Relaxed structures from a DFT study of B on Si's site next to C on N's site in Si3N4 (P63/m)

They can include metastable forms, forms that only their symmetry keeps from distorting, and reference structures, such as a clean host or a free molecule. Many lattices were held, and may come from another functional. Learned potentials proposed many of the starting structures, and made any amorphous part.

A supercell with the defect (1 B, 1 C, 47 N and 35 Si atoms, charge +1, net moment 1 μB), relaxed in r2SCAN:
84
Lattice="3.8027 -6.5865 -5.8122 3.8027 6.5865 -5.8122 7.6055 0 5.8122" pbc="T T T"
N 9.845 -0.105 -9.418
N 6.608 2.182 -9.413
Si 5.394 -1.515 -7.994
Si 9.925 -1.104 -8.046
N 5.23 0.213 -7.984
Si 7.398 2.683 -7.942
N 10.031 -0.229 -6.573
Si 7.807 -2.682 -6.532
N 6.231 -1.973 -6.533
Si 5.182 1.152 -6.521
Si 9.841 1.519 -6.545
N 6.598 2.181 -6.482
N 11.404 -2.199 -5.199
N 5.183 -4.568 -5.088
Si 3.587 -3.904 -5.074
N 8.612 -2.16 -5.084
Si 5.405 -1.537 -5.056
Si 12.991 -1.507 -5.145
Si 10.022 -1.162 -5.1
N 5.169 0.177 -5.089
N 12.828 0.215 -5.097
N 9.009 1.908 -5.086
N 4.725 4.452 -5.113
N 3.819 -2.2 -5.049
Si 7.42 2.545 -5.001
Si 6.113 5.49 -5.004
C 7.403 4.299 -4.319
N 7.615 -4.38 -3.657
N 13.797 -1.979 -3.665
Si 3.964 3.895 -3.654
Si 5.996 -4.98 -3.621
N 10.402 -4.395 -3.643
Si 7.816 -2.656 -3.618
N 6.223 -1.964 -3.567
N 2.411 -0.22 -3.607
N 10.034 -0.223 -3.638
Si 5.123 1.086 -3.621
Si 12.813 1.16 -3.626
Si 9.861 1.498 -3.638
N 6.598 1.955 -3.604
N 3.79 2.182 -3.635
N 11.427 2.209 -3.635
N 7.567 4.372 -2.767
Si 9.268 5.139 -2.355
Si 11.208 -3.914 -2.176
N 8.63 -2.173 -2.171
N 11.415 -2.2 -2.184
Si 10.036 -1.163 -2.174
N 9.01 1.977 -2.189
Si 7.396 2.551 -2.227
N 4.801 4.388 -2.197
N 5.199 -4.546 -2.145
Si 5.407 -1.507 -2.07
Si 2.429 -1.156 -2.138
N 5.143 0.189 -2.15
N 3.812 -2.196 -2.029
N 6.595 2.195 -0.753
Si 11.58 3.915 -0.769
N 9.963 4.605 -0.845
Si 8.991 -5.415 -0.733
N 7.611 -4.374 -0.733
N 10.399 -4.414 -0.726
Si 7.833 -2.656 -0.704
N 2.401 -0.215 -0.674
N 10.012 -0.209 -0.723
Si 5.182 1.144 -0.727
Si 2.214 1.522 -0.707
Si 9.83 1.509 -0.721
N 3.812 2.186 -0.704
N 11.41 2.2 -0.729
N 6.299 -1.818 -0.59
N 8.705 -2.211 0.716
B 5.958 -1.164 0.706
Si 10.064 -1.152 0.738
N 5.316 0.165 0.721
N 8.981 1.954 0.726
Si 7.41 2.671 0.712
N 6.347 -1.792 2.014
Si 7.86 -2.662 2.142
Si 5.195 1.175 2.156
Si 9.807 1.5 2.19
N 8.63 -2.175 3.625
N 5.182 0.23 3.608
N 8.983 1.951 3.645

A supercell with the defect (1 B, 1 C, 47 N and 35 Si atoms, charge +1, net moment 1 μB), relaxed in HSE06:
84
Lattice="3.8027 -6.5865 -5.8122 3.8027 6.5865 -5.8122 7.6055 0 5.8122" pbc="T T T"
N 9.848 -0.103 -9.418
N 6.607 2.182 -9.414
Si 5.394 -1.516 -7.995
Si 9.926 -1.104 -8.048
N 5.229 0.213 -7.984
Si 7.396 2.684 -7.943
N 10.031 -0.229 -6.575
Si 7.808 -2.683 -6.532
N 6.232 -1.974 -6.534
Si 5.181 1.152 -6.52
Si 9.84 1.519 -6.544
N 6.597 2.181 -6.482
N 11.405 -2.198 -5.202
N 5.182 -4.568 -5.087
Si 3.585 -3.904 -5.075
N 8.614 -2.161 -5.084
Si 5.406 -1.539 -5.057
Si 12.991 -1.507 -5.146
Si 10.023 -1.161 -5.101
N 5.17 0.176 -5.088
N 12.828 0.216 -5.097
N 9.008 1.908 -5.085
N 4.723 4.45 -5.113
N 3.819 -2.2 -5.049
Si 7.417 2.544 -5
Si 6.111 5.489 -5.003
C 7.397 4.297 -4.305
N 7.616 -4.38 -3.658
N 13.798 -1.978 -3.666
Si 3.964 3.894 -3.654
Si 5.996 -4.977 -3.62
N 10.402 -4.394 -3.644
Si 7.818 -2.657 -3.618
N 6.224 -1.966 -3.567
N 2.412 -0.219 -3.608
N 10.033 -0.222 -3.639
Si 5.121 1.084 -3.62
Si 12.811 1.16 -3.625
Si 9.86 1.499 -3.638
N 6.595 1.953 -3.604
N 3.79 2.182 -3.634
N 11.426 2.21 -3.635
N 7.565 4.371 -2.777
Si 9.268 5.138 -2.358
Si 11.207 -3.913 -2.177
N 8.631 -2.173 -2.17
N 11.415 -2.2 -2.185
Si 10.037 -1.162 -2.175
N 9.009 1.977 -2.189
Si 7.395 2.551 -2.229
N 4.801 4.389 -2.197
N 5.197 -4.547 -2.145
Si 5.408 -1.509 -2.069
Si 2.431 -1.156 -2.138
N 5.144 0.187 -2.148
N 3.812 -2.196 -2.027
N 6.595 2.197 -0.754
Si 11.58 3.915 -0.769
N 9.962 4.605 -0.847
Si 8.99 -5.414 -0.733
N 7.61 -4.374 -0.733
N 10.398 -4.414 -0.727
Si 7.834 -2.655 -0.703
N 2.401 -0.216 -0.674
N 10.013 -0.208 -0.725
Si 5.183 1.143 -0.726
Si 2.214 1.522 -0.706
Si 9.83 1.511 -0.721
N 3.813 2.185 -0.702
N 11.409 2.2 -0.729
N 6.301 -1.817 -0.588
N 8.705 -2.209 0.717
B 5.961 -1.164 0.706
Si 10.066 -1.151 0.737
N 5.32 0.164 0.721
N 8.981 1.955 0.726
Si 7.409 2.672 0.711
N 6.347 -1.792 2.012
Si 7.861 -2.661 2.143
Si 5.196 1.174 2.155
Si 9.806 1.502 2.19
N 8.63 -2.174 3.625
N 5.183 0.229 3.609
N 8.983 1.952 3.646

A supercell with the defect (1 B, 1 C, 47 N and 35 Si atoms, charge +1, net moment 1 μB), relaxed in PBEsol:
84
Lattice="3.8027 -6.5865 -5.8122 3.8027 6.5865 -5.8122 7.6055 0 5.8122" pbc="T T T"
N 6.204 -1.989 -9.477
N 9.852 -0.09 -9.419
N 6.593 2.178 -9.414
Si 5.401 -1.53 -7.994
Si 9.943 -1.093 -8.046
N 5.228 0.2 -7.983
Si 7.379 2.685 -7.943
N 10.038 -0.215 -6.572
Si 7.826 -2.685 -6.532
N 6.242 -1.984 -6.534
Si 5.176 1.141 -6.52
Si 9.833 1.531 -6.545
N 6.583 2.184 -6.481
N 11.404 -2.2 -5.208
N 5.173 -4.554 -5.089
Si 3.568 -3.903 -5.076
N 8.626 -2.157 -5.083
Si 5.413 -1.556 -5.056
Si 12.999 -1.523 -5.144
Si 10.031 -1.149 -5.099
N 5.167 0.162 -5.09
N 12.822 0.201 -5.095
N 8.999 1.917 -5.087
N 4.746 4.459 -5.115
N 3.818 -2.2 -5.049
Si 7.408 2.563 -5.002
Si 6.14 5.498 -5.005
C 7.417 4.309 -4.302
N 7.616 -4.381 -3.66
Si 3.985 3.896 -3.655
Si 5.989 -4.961 -3.622
N 10.387 -4.403 -3.643
Si 7.832 -2.66 -3.618
N 6.23 -1.98 -3.565
N 2.419 -0.204 -3.609
N 10.038 -0.209 -3.636
Si 5.114 1.073 -3.622
Si 12.801 1.147 -3.625
Si 9.853 1.514 -3.638
N 6.586 1.957 -3.607
N 3.794 2.185 -3.636
N 11.426 2.21 -3.634
N 7.569 4.375 -2.783
Si 9.273 5.12 -2.353
Si 11.192 -3.915 -2.177
N 8.64 -2.169 -2.169
N 11.414 -2.201 -2.188
Si 10.044 -1.151 -2.173
N 5.139 0.173 -2.151
N 9.003 1.996 -2.188
Si 7.38 2.561 -2.225
N 4.823 4.387 -2.196
N 5.189 -4.531 -2.145
Si 5.413 -1.527 -2.069
Si 2.44 -1.14 -2.14
N 3.809 -2.195 -2.023
Si 11.599 3.916 -0.769
N 9.973 4.593 -0.842
Si 8.978 -5.429 -0.732
N 7.609 -4.374 -0.734
N 10.385 -4.421 -0.727
Si 7.842 -2.657 -0.703
N 2.412 -0.201 -0.676
N 10.016 -0.193 -0.724
Si 5.171 1.127 -0.725
Si 2.209 1.537 -0.707
Si 9.826 1.528 -0.721
N 3.814 2.185 -0.704
N 6.58 2.188 -0.75
N 11.413 2.201 -0.728
N 6.297 -1.834 -0.584
N 8.718 -2.208 0.715
B 5.939 -1.192 0.709
Si 10.073 -1.137 0.737
N 5.301 0.141 0.722
N 8.974 1.967 0.726
Si 7.393 2.671 0.713
N 6.348 -1.807 2.011
Si 7.872 -2.664 2.142
Si 5.183 1.157 2.154
Si 9.803 1.519 2.189
N 8.642 -2.167 3.622
N 5.17 0.213 3.611
N 8.975 1.962 3.644

A supercell with the defect (1 B, 1 C, 47 N and 35 Si atoms, charge +1, net moment 1 μB), relaxed in RPBE:
84
Lattice="3.8027 -6.5865 -5.8122 3.8027 6.5865 -5.8122 7.6055 0 5.8122" pbc="T T T"
N 6.203 -1.986 -9.477
N 9.842 -0.092 -9.419
N 6.598 2.175 -9.413
Si 5.401 -1.528 -7.994
Si 9.939 -1.094 -8.047
N 5.233 0.201 -7.983
Si 7.383 2.684 -7.943
N 10.035 -0.217 -6.572
Si 7.822 -2.683 -6.532
N 6.242 -1.979 -6.534
Si 5.178 1.142 -6.52
Si 9.835 1.53 -6.546
N 6.587 2.181 -6.481
N 11.403 -2.2 -5.209
N 5.174 -4.557 -5.09
Si 3.571 -3.904 -5.075
N 8.621 -2.152 -5.083
Si 5.413 -1.553 -5.056
Si 12.998 -1.521 -5.144
Si 10.029 -1.149 -5.1
N 5.169 0.163 -5.091
N 12.828 0.203 -5.095
N 9.001 1.919 -5.087
N 4.741 4.461 -5.115
N 3.818 -2.2 -5.048
Si 7.41 2.559 -5.003
Si 6.135 5.498 -5.005
C 7.417 4.308 -4.315
N 7.616 -4.381 -3.659
Si 3.982 3.898 -3.654
Si 5.989 -4.964 -3.622
N 10.39 -4.405 -3.644
Si 7.829 -2.657 -3.618
N 6.23 -1.974 -3.565
N 2.414 -0.207 -3.608
N 10.035 -0.21 -3.637
Si 5.116 1.074 -3.623
Si 12.805 1.148 -3.625
Si 9.854 1.512 -3.638
N 6.594 1.946 -3.607
N 3.794 2.185 -3.636
N 11.427 2.21 -3.633
N 7.569 4.374 -2.775
Si 9.273 5.123 -2.353
Si 11.194 -3.916 -2.177
N 8.636 -2.165 -2.169
N 11.414 -2.202 -2.188
Si 10.042 -1.151 -2.174
N 5.14 0.175 -2.151
N 9.004 1.993 -2.188
Si 7.383 2.557 -2.226
N 4.818 4.389 -2.195
N 5.19 -4.534 -2.145
Si 5.412 -1.524 -2.069
Si 2.438 -1.142 -2.139
N 3.809 -2.196 -2.018
N 6.583 2.187 -0.751
Si 11.595 3.916 -0.769
N 9.972 4.596 -0.843
Si 8.981 -5.427 -0.732
N 7.61 -4.374 -0.734
N 10.39 -4.424 -0.727
Si 7.84 -2.655 -0.703
N 2.409 -0.202 -0.675
N 10.011 -0.195 -0.724
Si 5.173 1.129 -0.725
Si 2.209 1.534 -0.707
Si 9.826 1.524 -0.721
N 3.813 2.186 -0.704
N 11.413 2.201 -0.727
N 6.297 -1.832 -0.585
N 8.717 -2.209 0.715
B 5.945 -1.186 0.709
Si 10.072 -1.139 0.737
N 5.299 0.143 0.722
N 8.973 1.961 0.726
Si 7.396 2.67 0.712
N 6.351 -1.801 2.013
Si 7.872 -2.663 2.143
Si 5.184 1.159 2.155
Si 9.803 1.515 2.189
N 8.639 -2.165 3.623
N 5.172 0.215 3.611
N 8.974 1.956 3.644
